Relaxed structures: F-43m AlP(110) on F-43m GaAs(100)

3 cells of AlP(110) on 4 of GaAs(100), with [001] along [001]; the film is strained by +3.4% and −2.5% in the plane and −0.7% along its normal. The learned potential PET-MAD placed the film on the substrate, for up to three pairs of terminations. DFT then relaxed up to 6 Å on each side of the interface, with the rest of the substrate held and the rest of the film rigid, and the same atoms of each slab alone.

The interface (30 Al, 32 As, 32 Ga and 30 P atoms), relaxed in r2SCAN+rVV10:
124
Lattice="3.9949 3.9949 0 -7.9899 7.9899 0 0 0 53.76" pbc="T T F"
Ga 0.001 -0.001 6.968
Ga -3.994 3.994 6.968
As -0.006 2.286 7.063
As -0.003 5.702 7.063
As -4.001 6.281 7.063
As -3.998 9.697 7.063
Ga 1.994 1.995 8.571
Ga -2.001 5.99 8.571
Ga 1.993 5.991 8.57
Ga -2.002 9.986 8.57
As -2 3.992 10.018
As 1.999 3.991 10.017
As -5.995 7.987 10.018
As -1.996 7.986 10.017
Ga 0 0 11.426
Ga -3.995 3.995 11.426
Ga 0 3.995 11.426
Ga -3.995 7.99 11.426
As 0 1.997 12.838
As -3.995 5.992 12.838
As 0 5.992 12.838
As -3.995 9.987 12.838
Ga -1.998 1.998 14.25
Ga 1.997 1.998 14.25
Ga -5.992 5.992 14.25
Ga -1.998 5.992 14.25
As -1.998 3.995 15.663
As 1.997 3.995 15.663
As -5.992 7.99 15.663
As -1.998 7.99 15.663
Ga 0 0 17.075
Ga -3.995 3.995 17.075
Ga 0 3.995 17.075
Ga -3.995 7.99 17.075
As 0 1.997 18.488
As -3.995 5.992 18.488
As 0 5.992 18.488
As -3.995 9.987 18.488
Ga -1.998 1.998 19.9
Ga 1.998 1.997 19.9
Ga -5.992 5.992 19.9
Ga -1.998 5.992 19.9
As -1.998 3.995 21.313
As 1.997 3.995 21.313
As -5.992 7.99 21.313
As -1.998 7.99 21.313
Ga -0.004 4.07 22.681
Ga -3.974 7.924 22.728
Ga -3.994 11.942 22.714
Ga -4.012 4.032 22.772
As -0.032 2.049 23.971
As -3.905 9.906 24.101
As -0.014 6.016 24.181
As -4.032 6.002 24.281
Ga -6.01 9.936 25.279
Ga -1.928 2.012 25.482
Ga -1.984 5.97 25.659
Ga -6.06 6.109 25.774
As 2.311 3.893 26.625
As -6.34 8.264 26.958
As -1.94 3.917 27.102
As -2.164 7.928 27.133
Ga 0.322 4.192 27.795
Ga -4.343 7.977 28.252
Al 3.668 4.208 28.805
P -1.16 7.804 29.294
Al -2.861 3.352 29.358
P -3.805 10.021 29.469
P 1.486 5.044 29.591
Al -5.412 6.158 29.607
P 0.725 1.532 31.059
P -1.861 4.349 31.251
Al -2.223 6.686 31.251
Al 0.466 3.873 31.369
Al -4.924 9.314 31.401
P -4.518 6.995 31.572
Al -0.173 0.674 33.143
Al -2.854 3.307 33.199
P 1.461 4.946 33.24
P -1.195 7.598 33.197
Al -5.572 5.918 33.325
P -3.896 10.319 33.273
P 0.783 1.625 35.154
Al 0.459 3.965 35.154
P -1.88 4.288 35.154
Al -2.204 6.628 35.154
P -4.544 6.951 35.154
Al -4.867 9.292 35.154
Al -0.207 0.636 37.073
Al -2.87 3.299 37.073
P 1.449 4.954 37.073
Al -5.533 5.963 37.073
P -1.215 7.617 37.073
P -3.878 10.28 37.073
P 0.783 1.625 38.991
Al 0.459 3.965 38.992
P -1.88 4.288 38.991
Al -2.204 6.628 38.992
P -4.544 6.951 38.991
Al -4.867 9.292 38.992
Al -0.207 0.636 40.91
Al -2.87 3.299 40.91
P 1.449 4.954 40.91
Al -5.533 5.963 40.91
P -1.215 7.617 40.91
P -3.878 10.28 40.91
P 0.766 1.608 42.842
Al 0.451 3.955 42.805
P -1.897 4.271 42.842
Al -2.212 6.619 42.805
P -4.56 6.934 42.842
Al -4.876 9.282 42.805
P 1.448 4.952 44.733
P -1.215 7.615 44.733
P -3.879 10.279 44.733
Al -0.204 0.635 44.822
Al -2.868 3.299 44.822
Al -5.531 5.962 44.822
Al 0.163 3.673 46.2
Al -2.5 6.337 46.2
Al -5.163 9 46.2
P 0.685 1.53 46.821
P -1.979 4.193 46.821
P -4.642 6.857 46.821

The strained slab of F-43m AlP(110) alone (30 Al and 30 P atoms), relaxed in r2SCAN+rVV10:
60
Lattice="3.9949 3.9949 0 -7.9899 7.9899 0 0 0 30.72" pbc="T T F"
P 0.798 3.314 6.571
P -1.865 5.977 6.572
P -4.529 8.641 6.572
Al 0.276 5.458 7.193
Al -2.387 8.12 7.192
Al -5.05 10.785 7.193
Al -0.091 2.42 8.57
Al -2.754 5.082 8.571
Al -5.417 7.745 8.571
P -2.434 2.741 8.661
P -5.096 5.405 8.66
P -7.759 8.069 8.661
P 0.88 3.392 10.551
Al 0.564 5.738 10.589
P -1.783 6.055 10.551
Al -2.099 8.401 10.588
P -4.446 8.718 10.55
Al -4.763 11.065 10.588
Al -0.093 2.419 12.482
P -2.433 2.742 12.482
Al -2.757 5.083 12.482
P -5.096 5.406 12.482
Al -5.42 7.746 12.482
P -7.759 8.069 12.482
P 0.896 3.408 14.401
Al 0.573 5.749 14.401
P -1.767 6.071 14.401
Al -2.091 8.412 14.401
P -4.43 8.735 14.401
Al -4.754 11.075 14.401
Al -0.093 2.419 16.32
P -2.433 2.742 16.319
Al -2.757 5.083 16.32
P -5.096 5.406 16.319
Al -5.42 7.746 16.32
P -7.759 8.069 16.319
P 0.896 3.408 18.238
Al 0.573 5.749 18.238
P -1.767 6.071 18.238
Al -2.091 8.412 18.238
P -4.43 8.735 18.238
Al -4.754 11.075 18.238
Al -0.101 2.41 20.133
Al -2.765 5.073 20.133
Al -5.428 7.736 20.133
P -2.449 2.725 20.17
P -5.113 5.389 20.17
P -7.776 8.052 20.17
P 0.896 3.407 22.062
P -1.768 6.07 22.062
P -4.431 8.733 22.062
Al 0.575 5.748 22.15
Al -2.088 8.411 22.15
Al -4.752 11.074 22.15
Al -0.389 2.128 23.529
Al -3.052 4.791 23.529
Al -5.716 7.454 23.529
P -2.531 2.648 24.149
P -5.194 5.311 24.149
P -7.858 7.974 24.149

The interface (30 Al, 32 As, 32 Ga and 30 P atoms), relaxed in r2SCAN+rVV10:
124
Lattice="3.9949 3.9949 0 -7.9899 7.9899 0 0 0 56" pbc="T T F"
As 0.002 5.972 7.306
As -3.993 9.967 7.306
Ga -1.498 5.989 9.092
Ga 1.494 5.989 9.098
Ga -5.493 9.984 9.092
Ga -2.501 9.984 9.098
As -1.999 3.994 10.418
As 1.998 3.991 10.419
As -5.993 7.989 10.418
As -1.997 7.986 10.419
Ga 0 0.022 11.851
Ga -3.995 4.017 11.851
Ga -0.001 3.974 11.85
Ga -3.996 7.969 11.85
As 0 1.997 13.266
As -3.995 5.992 13.266
As 0 5.992 13.266
As -3.995 9.987 13.266
Ga -1.998 1.998 14.678
Ga 1.997 1.998 14.678
Ga -5.992 5.992 14.678
Ga -1.998 5.992 14.678
As -1.998 3.995 16.091
As 1.997 3.995 16.091
As -5.992 7.99 16.091
As -1.998 7.99 16.091
Ga 0 0 17.503
Ga -3.995 3.995 17.503
Ga 0 3.995 17.503
Ga -3.995 7.99 17.503
As 0 1.997 18.916
As -3.995 5.992 18.916
As 0 5.992 18.916
As -3.995 9.987 18.916
Ga -1.998 1.998 20.328
Ga 1.998 1.997 20.328
Ga -5.992 5.992 20.328
Ga -1.998 5.992 20.328
As -1.998 3.995 21.741
As 1.997 3.995 21.741
As -5.992 7.99 21.741
As -1.998 7.99 21.741
Ga 0 0 23.153
Ga -3.995 3.995 23.153
Ga 0 3.995 23.153
Ga -3.995 7.99 23.153
As 0.11 1.988 24.527
As -4.101 6.013 24.567
As -0.046 5.995 24.556
As -3.961 9.97 24.605
Ga -1.926 1.962 25.794
Ga -2.115 6.097 25.924
Ga -5.93 9.98 26.044
Ga -2.028 9.956 26.136
As -2.06 3.989 27.091
As 2.135 4.082 27.34
As -6.036 8.003 27.535
As -1.994 7.906 27.615
Ga -0.036 4.259 28.358
Ga 0.254 7.242 28.724
Ga -0.006 0.243 29.031
Ga -4.101 7.645 28.98
As -0.558 2.538 29.934
As -3.885 5.368 30.02
Al 0.542 5.737 31.047
P -4.207 8.737 31.144
Al -4.635 11.049 31.125
P -1.933 6.02 31.344
P 0.995 3.419 31.419
Al -1.878 8.439 31.47
P -2.502 2.723 33.108
Al -5.354 7.778 33.102
P -7.72 8.082 33.112
Al -0.124 2.431 33.247
Al -2.761 5.064 33.331
P -5.071 5.45 33.398
P 0.907 3.414 35.148
Al 0.592 5.757 35.11
P -4.457 8.753 35.094
Al -4.716 11.103 35.084
P -1.736 6.085 35.181
Al -2.136 8.412 35.201
Al -0.09 2.428 37.057
P -2.43 2.751 37.057
Al -2.753 5.091 37.057
P -5.093 5.414 37.057
Al -5.417 7.755 37.057
P -7.756 8.078 37.057
P 0.9 3.417 38.976
Al 0.576 5.757 38.976
P -1.764 6.08 38.976
Al -2.088 8.421 38.976
P -4.427 8.743 38.976
Al -4.751 11.084 38.976
Al -0.09 2.428 40.895
P -2.43 2.751 40.894
Al -2.753 5.091 40.895
P -5.093 5.414 40.894
Al -5.417 7.755 40.895
P -7.756 8.078 40.894
P 0.9 3.417 42.813
Al 0.576 5.757 42.813
P -1.764 6.08 42.813
Al -2.088 8.421 42.813
P -4.427 8.743 42.813
Al -4.751 11.084 42.813
Al -0.098 2.418 44.708
P -2.446 2.734 44.745
Al -2.762 5.082 44.708
P -5.11 5.397 44.745
Al -5.425 7.745 44.708
P -7.773 8.061 44.745
P 0.899 3.415 46.636
P -1.764 6.079 46.636
P -4.428 8.742 46.636
Al 0.578 5.756 46.725
Al -2.085 8.42 46.725
Al -4.749 11.083 46.725
Al -0.386 2.136 48.103
Al -3.049 4.8 48.103
Al -5.713 7.463 48.103
P -2.528 2.656 48.724
P -5.191 5.32 48.724
P -7.855 7.983 48.724
